Relaxed surfaces of LaB2N3 (P6/mmm)

Miller indices refer to the conventional cell with roughly a = 5.1 Å, c = 4.2 Å. A slab's termination, or an adsorbate's site, needn't be the most stable one. Unless it was free, the lattice is the bulk crystal's, which may come from another functional.

A (0001) slab (8 B, 4 La and 12 N atoms), relaxed in r2SCAN+rVV10:
24
Lattice="4.9853 0 0 -2.4927 4.3174 0 0 0 28.4496" pbc="T T F"
La 0 0 7.343
N 2.493 0 7.559
B 2.493 1.439 7.593
N -1.246 2.159 7.559
N 1.246 2.159 7.559
B 0 2.878 7.593
La 0 0 11.931
N 2.493 0 12.006
B 2.493 1.439 12.015
N -1.246 2.159 12.006
N 1.246 2.159 12.006
B 0 2.878 12.015
N 2.493 0 16.444
B 2.493 1.439 16.435
N -1.246 2.159 16.444
N 1.246 2.159 16.444
B 0 2.878 16.435
La 0 0 16.519
N 2.493 0 20.891
B 2.493 1.439 20.857
N -1.246 2.159 20.891
N 1.246 2.159 20.891
B 0 2.878 20.857
La 0 0 21.107

A (20-21) slab (12 B, 6 La and 18 N atoms), relaxed in r2SCAN+rVV10 with the first 14 atoms held:
36
Lattice="4.9853 0 0 2.4927 9.5691 0 0 0 26.5569" pbc="T T F"
B 4.985 2.512 11.031
B 2.493 6.972 11.673
La 2.493 1.863 12.315
N 4.985 1.863 12.315
N 3.739 6.647 12.315
N 6.232 6.647 12.315
B 4.985 6.322 12.957
B 4.985 1.213 13.6
N 1.246 0.889 14.242
N 3.739 0.889 14.242
La 2.493 5.673 14.242
N 4.985 5.673 14.242
B 2.493 0.564 14.884
B 4.985 5.024 15.526
La 4.985 1.643 8.428
N 2.493 1.685 8.401
B 2.493 0.25 8.813
N 3.741 9.151 9.06
N 6.23 9.151 9.06
B 2.493 8.56 9.466
B 2.493 2.492 9.654
La 4.985 7.192 10.202
N 1.238 2.751 10.311
N 3.748 2.751 10.311
N 2.493 7.369 10.278
N 3.748 4.785 16.246
N 6.223 4.785 16.246
N 2.493 0.167 16.279
La 4.985 0.344 16.355
B 2.493 5.043 16.903
B 4.985 8.545 17.091
N 3.737 7.954 17.497
N 6.234 7.954 17.497
B 2.493 7.286 17.744
La 4.985 5.893 18.129
N 2.493 5.851 18.156

A (0001) slab (12 B, 6 La and 18 N atoms), relaxed in r2SCAN+rVV10 with the first 12 atoms held:
36
Lattice="4.9853 0 0 -2.4927 4.3174 0 0 0 36.9894" pbc="T T F"
La 0 0 16.36
N 2.493 0 16.36
B 2.493 1.439 16.36
N -1.246 2.159 16.36
N 1.246 2.159 16.36
B 0 2.878 16.36
La 0 0 20.63
N 2.493 0 20.63
B 2.493 1.439 20.63
N -1.246 2.159 20.63
N 1.246 2.159 20.63
B 0 2.878 20.63
La 0 0 7.725
N 2.493 0 8.18
B 2.493 1.439 8.229
N -1.246 2.159 8.18
N 1.246 2.159 8.18
B 0 2.878 8.229
La 0 0 11.922
N 2.493 0 12.386
B 2.493 1.439 12.436
N -1.246 2.159 12.386
N 1.246 2.159 12.386
B 0 2.878 12.436
N 2.493 0 24.603
B 2.493 1.439 24.554
N -1.246 2.159 24.603
N 1.246 2.159 24.603
B 0 2.878 24.554
La 0 0 25.067
N 2.493 0 28.809
B 2.493 1.439 28.76
N -1.246 2.159 28.809
N 1.246 2.159 28.809
B 0 2.878 28.76
La 0 0 29.264

A (30-31) slab (24 B, 12 La and 36 N atoms), relaxed in r2SCAN+rVV10 with the first 26 atoms held:
72
Lattice="4.9853 0 0 2.4927 13.5176 0 0 0 32.0052" pbc="T T F"
N 1.246 1.978 13.275
N 3.739 1.978 13.275
B 2.493 1.748 13.957
B 4.985 6.254 13.957
La 2.493 10.76 13.957
N 4.985 10.76 13.957
N 1.246 6.024 14.639
N 3.739 6.024 14.639
N 2.493 1.288 15.321
La 4.985 1.288 15.321
B 2.493 5.794 15.321
B 4.985 10.3 15.321
N 3.739 10.07 16.003
N 6.232 10.07 16.003
B 2.493 0.829 16.684
N 2.493 5.335 16.684
La 4.985 5.335 16.684
B 2.493 9.84 16.684
N 1.246 0.599 17.366
N 3.739 0.599 17.366
B 4.985 0.369 18.048
B 2.493 4.875 18.048
N 2.493 9.381 18.048
La 4.985 9.381 18.048
N 1.246 4.645 18.73
N 3.739 4.645 18.73
N 3.019 0.304 9.524
La 4.693 6.775 9.577
B 6.671 13.234 9.666
N 5.846 4.782 9.811
B 2.172 5.347 9.966
N 2.206 6.872 9.975
N 2.542 12.25 10.081
La 4.896 11.383 10.276
N 3.388 4.649 10.362
B 4.776 4.07 10.496
B 2.07 8.135 10.827
N 5.679 8.718 10.925
La 2.504 2.18 11.058
N 5.016 2.913 11.3
N 3.226 8.494 11.627
B 2.499 12.233 11.591
B 4.657 8.133 11.831
N 6.22 12.107 12.238
N 3.762 12.141 12.254
B 4.982 2.326 12.632
La 2.531 6.11 12.575
N 5.017 6.889 12.589
B 4.996 11.742 12.923
B 2.503 8.398 19.082
La 2.531 0.513 19.43
B 4.982 4.296 19.373
N 2.525 13.252 19.416
N 3.727 8.032 19.767
N 6.255 7.999 19.75
B 7.15 12.007 20.174
B 4.991 7.907 20.413
N 5.718 11.646 20.378
N 5.016 3.709 20.705
La 2.504 4.442 20.947
N 3.187 11.422 21.08
B 4.563 12.006 21.178
B 4.775 2.552 21.509
N 3.387 1.974 21.644
La 2.403 8.757 21.729
N 5.034 7.891 21.924
B 2.171 1.275 22.039
N 4.698 13.268 22.03
N 0.861 1.84 22.195
B 4.179 6.906 22.339
La 7.186 13.364 22.428
N 3.019 6.318 22.48

A (10-13) slab (16 B, 8 La and 24 N atoms), relaxed in r2SCAN+rVV10 with the first 16 atoms held:
48
Lattice="4.9853 0 0 2.4927 13.638 0 0 0 26.4539" pbc="T T F"
B 4.985 13.608 11.65
N 3.739 12.925 11.875
N 6.232 12.925 11.875
B 2.493 12.241 12.1
N 2.493 10.874 12.551
La 4.985 10.874 12.551
B 2.493 9.508 13.002
N 3.739 8.824 13.227
N 6.232 8.824 13.227
B 4.985 8.141 13.452
La 2.493 6.774 13.903
N 4.985 6.774 13.903
B 4.985 5.407 14.353
N 1.246 4.724 14.579
N 3.739 4.724 14.579
B 2.493 4.04 14.804
La 4.761 9.156 8.328
N 3.605 7.148 8.987
N 6.073 7.263 9.018
B 2.372 7.861 9.032
N 2.465 9.369 8.994
B 4.871 6.582 9.46
B 6.624 10.097 9.797
N 5.409 10.508 10.085
N 3.641 3.324 10.175
B 4.905 3.989 10.291
N 4.913 5.459 10.34
N 1.174 3.292 10.384
La 2.402 5.384 10.416
B 2.441 2.592 10.518
La 4.965 1.078 10.738
N 2.491 1.248 10.973
N 2.491 2.762 15.48
La 4.965 2.932 15.715
B 2.441 1.418 15.936
La 4.895 12.265 16.038
N 1.174 0.719 16.07
N 2.421 12.189 16.114
B 4.905 0.022 16.163
N 3.641 0.687 16.28
N 2.916 7.141 16.369
B 4.131 7.551 16.657
B 2.378 11.067 16.994
B 4.864 9.788 17.422
N 3.58 10.385 17.436
N 4.958 8.28 17.459
N 6.098 10.5 17.467
La 2.268 8.492 18.126

A (10-13) slab (24 B, 12 La and 36 N atoms), relaxed in r2SCAN+rVV10 with the first 28 atoms held:
72
Lattice="4.9853 0 0 2.4927 13.638 0 0 0 31.8608" pbc="T T F"
B 2.493 9.508 13.002
N 3.739 8.824 13.227
N 6.232 8.824 13.227
B 4.985 8.141 13.452
La 2.493 6.774 13.903
N 4.985 6.774 13.903
B 4.985 5.407 14.353
N 1.246 4.724 14.579
N 3.739 4.724 14.579
B 2.493 4.04 14.804
N 2.493 2.674 15.255
La 4.985 2.674 15.255
B 2.493 1.307 15.705
N 1.246 0.623 15.93
N 3.739 0.623 15.93
B 2.493 13.578 16.156
N 2.493 12.211 16.606
La 4.985 12.211 16.606
B 2.493 10.844 17.057
N 3.739 10.161 17.282
N 6.232 10.161 17.282
B 4.985 9.478 17.507
La 2.493 8.111 17.958
N 4.985 8.111 17.958
B 4.985 6.744 18.409
N 1.246 6.061 18.634
N 3.739 6.061 18.634
B 2.493 5.377 18.859
N 2.458 0.223 9.146
La 4.94 0.152 9.202
La 4.771 6.57 9.562
B 2.44 1.531 9.791
N 5.546 8.811 9.813
N 2.454 7.048 9.874
B 1.706 8.185 9.912
N 1.187 2.103 10.245
N 3.66 2.211 10.158
B 4.95 12.786 10.195
N 3.678 12.233 10.564
B 4.911 2.511 10.77
N 6.215 12.397 10.757
B 2.369 5.929 10.889
N 1.09 5.425 11.237
B 2.47 11.789 11.255
N 3.613 5.423 11.367
B 4.872 4.723 11.661
La 4.99 10.393 11.738
La 2.407 3.257 12.048
N 4.897 3.321 12.046
N 2.48 10.78 12.271
N 2.48 4.105 19.589
La 2.407 11.627 19.814
N 4.897 11.564 19.815
La 4.99 4.492 20.122
B 4.872 10.161 20.2
N 3.613 9.462 20.493
B 2.471 3.095 20.605
N 6.075 9.459 20.623
B 2.369 8.955 20.971
N 1.229 2.488 21.103
B 4.911 12.373 21.091
N 3.678 2.652 21.297
N 6.173 12.782 21.616
B 4.95 2.099 21.666
N 3.66 12.674 21.703
B 1.706 6.7 21.949
N 5.546 6.073 22.048
N 2.454 7.836 21.986
B 7.425 13.354 22.069
La 4.771 8.314 22.298
N 4.951 1.024 22.715
La 2.447 1.095 22.659

A (10-11) slab (10 B, 5 La and 15 N atoms), relaxed in r2SCAN+rVV10 with the first 11 atoms held:
30
Lattice="4.9853 0 0 2.4927 6.0722 0 0 0 29.8077" pbc="T T F"
N 2.493 6.005 12.88
La 4.985 6.005 12.88
B 2.493 4.982 13.892
N 3.739 4.47 14.398
N 6.232 4.47 14.398
B 4.985 3.958 14.904
La 2.493 2.935 15.916
N 4.985 2.935 15.916
B 4.985 1.912 16.928
N 1.246 1.4 17.434
N 3.739 1.4 17.434
N 3.681 5.434 9.815
B 4.985 5.401 9.764
N 6.29 5.434 9.815
La 4.985 2.328 9.959
B 2.493 4.631 9.955
N 2.493 3.184 10.159
B 2.493 2.421 11.429
N 1.222 1.962 11.957
N 3.763 1.962 11.957
B 4.985 1.284 12.403
B 2.493 0.964 18.007
N 2.493 0.127 19.222
La 4.985 0.209 19.242
B 2.493 0.745 20.553
N 1.25 1.082 21.206
N 3.735 1.082 21.206
B 4.985 1.412 21.931
La 2.493 2.119 22.974
N 4.985 2.04 23.212

A (21-31) slab (22 B, 11 La and 33 N atoms), relaxed in r2SCAN+rVV10 with the first 25 atoms held:
66
Lattice="6.564 0 0 -2.902 9.1854 0 0 0 31.8993" pbc="T T F"
B -1.009 4.372 12.901
La 0.884 2.264 13.409
N 2.715 6.857 13.409
B 2.778 0.157 13.917
N -1.009 3.695 14.171
N 0.822 8.288 14.171
B 1.769 7.234 14.425
N 1.831 0.534 14.933
La 3.662 5.127 14.933
B 5.555 3.019 15.442
N -0.062 1.965 15.696
N 1.769 6.558 15.696
B 0.884 0.911 15.95
N 4.609 3.396 16.458
La -0.124 7.989 16.458
B 1.769 5.881 16.966
N 0.884 0.235 17.22
N 2.715 4.828 17.22
B 3.662 3.774 17.474
La 5.555 1.666 17.982
N 0.822 6.259 17.982
B -2.018 8.744 18.49
N 3.662 3.097 18.744
N -1.071 7.69 18.744
B -0.124 6.636 18.998
La 2.067 1.897 8.917
N -1.906 8.581 9.097
B -0.995 7.639 9.201
N 4.6 2.526 9.252
N -0.06 6.683 9.329
B 0.716 5.624 9.44
N 1.411 4.523 9.69
B 4.707 1.288 9.969
N 3.319 0.722 10.328
La 4.42 4.576 10.274
B 3.71 8.499 10.286
N 5.757 0.432 10.568
B 1.103 3.798 10.993
N 3.698 7.215 11.053
N 2.078 2.739 11.177
B 2.768 1.469 11.461
La 1.298 8.1 11.724
N -0.032 4.1 11.817
B 3.645 6.529 12.344
N 4.424 5.259 12.564
N 2.847 0.926 12.735
N 0.024 0.027 19.535
La 2.093 4.881 19.659
B 3.485 2.235 19.907
N 4.415 1.128 20.222
N -0.182 5.974 20.259
B 5.606 0.317 20.524
N 2.485 2.475 20.921
B -0.459 4.974 21.212
La -1.307 8.064 21.194
N 0.492 3.931 21.459
B 1.662 3.156 21.914
N 2.933 9 21.892
N -1.517 5.237 22.252
B 3.843 5.804 22.337
N 2.683 6.478 22.316
B 2.026 7.942 22.322
La 3.974 1.485 22.569
N 0.665 8.139 22.678
N 2.12 3.314 23.285
La 0.946 5.181 23.516

A (10-12) slab (18 B, 9 La and 27 N atoms), relaxed in r2SCAN+rVV10 with the first 18 atoms held:
54
Lattice="4.9853 0 0 0 9.6329 0 0 0 32.2258" pbc="T T F"
B 0 6.365 13.561
N 1.246 5.72 13.88
N 3.739 5.72 13.88
B 2.493 5.075 14.199
La 0 3.785 14.837
N 2.493 3.785 14.837
B 2.493 2.495 15.475
N 1.246 1.85 15.794
N 3.739 1.85 15.794
B 0 1.205 16.113
N 0 9.548 16.751
La 2.493 9.548 16.751
B 0 8.258 17.389
N 1.246 7.613 17.708
N 3.739 7.613 17.708
B 2.493 6.968 18.027
La 0 5.678 18.665
N 2.493 5.678 18.665
La 2.493 5.25 9.038
N 0 5.534 9.46
B 0 6.962 9.635
B 2.493 7.915 9.65
N 1.264 3.382 9.733
N 3.721 3.382 9.733
B 0 4.05 9.71
N 1.2 7.762 9.677
N 3.786 7.762 9.677
B 2.493 2.653 10.057
La 0 0.965 10.4
N 2.493 1.33 10.561
B 2.493 0.591 11.848
N 1.228 0.161 12.354
N 3.758 0.161 12.354
La 2.493 7.535 12.72
B 0 9.098 12.688
N 0 7.701 13.002
B 2.493 4.212 18.855
N 1.27 3.496 19.098
N 3.715 3.496 19.098
B 0 2.893 19.41
N 0 1.627 20.144
La 2.493 1.586 20.108
N 0 6.047 21.001
La 2.493 5.752 21.408
B 0 1.484 21.593
B 0 6.958 22.11
N 1.25 1.354 22.303
N 3.736 1.354 22.303
N 1.248 7.417 22.718
N 3.737 7.417 22.718
B 2.493 0.863 22.828
B 2.493 8.044 23.077
La 0 9.325 23.729
N 2.493 9.352 23.77

A (10-10) slab (8 B, 4 La and 12 N atoms), relaxed in r2SCAN+rVV10 with the first 9 atoms held:
24
Lattice="4.2699 0 0 0 4.9853 0 0 0 31.4706" pbc="T T F"
N 0 1.246 12.857
N 0 3.739 12.857
B 0 2.493 13.577
La 0 0 15.016
N 0 2.493 15.016
B 0 2.493 16.455
N 0 1.246 17.174
N 0 3.739 17.174
B 0 0 17.894
B 0 2.493 8.147
N 0 1.238 8.498
N 0 3.748 8.498
B 0 0 9.173
N 0 0 10.659
La 0 2.493 10.726
B 0 0 12.11
N 0 0 19.344
La 0 2.493 19.345
B 0 0 20.779
N 0 1.235 21.535
N 0 3.75 21.535
B 0 2.493 22.308
La 0 0 23.554
N 0 2.493 23.743

A (10-10) slab (12 B, 6 La and 18 N atoms), relaxed in r2SCAN+rVV10 with the first 12 atoms held:
36
Lattice="4.2699 0 0 0 4.9853 0 0 0 40.1055" pbc="T T F"
B 0 2.493 16.455
N 0 1.246 17.174
N 0 3.739 17.174
B 0 0 17.894
N 0 0 19.333
La 0 2.493 19.333
B 0 0 20.772
N 0 1.246 21.492
N 0 3.739 21.492
B 0 2.493 22.211
La 0 0 23.651
N 0 2.493 23.651
B 0 2.493 8.12
N 0 1.238 8.471
N 0 3.748 8.471
B 0 0 9.146
N 0 0 10.631
La 0 2.493 10.701
B 0 0 12.083
N 0 1.242 12.83
N 0 3.743 12.83
B 0 2.493 13.555
La 0 0 14.998
N 0 2.493 15.003
B 0 2.493 25.097
N 0 1.251 25.834
N 0 3.734 25.834
B 0 0 26.543
N 0 0 27.996
La 0 2.493 27.995
B 0 0 29.429
N 0 1.234 30.188
N 0 3.751 30.188
B 0 2.493 30.959
La 0 0 32.206
N 0 2.493 32.395
